Relaxed structures: Im-3m V(100) on Fm-3m NbN(100)

1 cell of V(100) on 1 of NbN(100), with [010] along [011]; the film is strained by +4.5% and +4.5% in the plane and −4.3% along its normal. The learned potential PET-MAD placed the film on the substrate, for up to three pairs of terminations. DFT then relaxed up to 6 Å on each side of the interface, with the rest of the substrate held and the rest of the film rigid, and the same atoms of each slab alone.

The interface (N6Nb6V8), relaxed in r2SCAN+rVV10:
20
Lattice="3.1143 0 0 0 3.1143 0 0 0 35.84" pbc="T T F"
N 0.008 0.002 6.503
Nb 1.563 1.558 6.778
Nb 0.001 0.001 8.7
N 1.558 1.559 8.888
N 0 0 11.054
Nb 1.557 1.557 11.054
Nb 3.084 0.353 13.173
N 1.527 1.885 13.212
Nb 1.544 1.637 15.346
N 3.1 0.109 15.422
N 1.538 1.735 17.511
Nb 3.095 0.188 17.682
V 1.539 1.734 19.479
V 3.098 0.171 20.805
V 1.544 1.721 22.224
V 3.104 0.16 23.621
V 1.548 1.716 25.025
V 3.103 0.159 26.479
V 1.546 1.715 27.925
V 3.103 0.156 29.14

The strained slab of Im-3m V(100) alone (V8), relaxed in r2SCAN+rVV10:
8
Lattice="3.1143 0 0 0 3.1143 0 0 0 23.04" pbc="T T F"
V 1.575 1.567 6.73
V 0.019 0.012 7.918
V 1.577 1.57 9.372
V 0.022 0.014 10.813
V 1.58 1.572 12.207
V 0.022 0.014 13.661
V 1.579 1.571 15.108
V 0.021 0.011 16.322
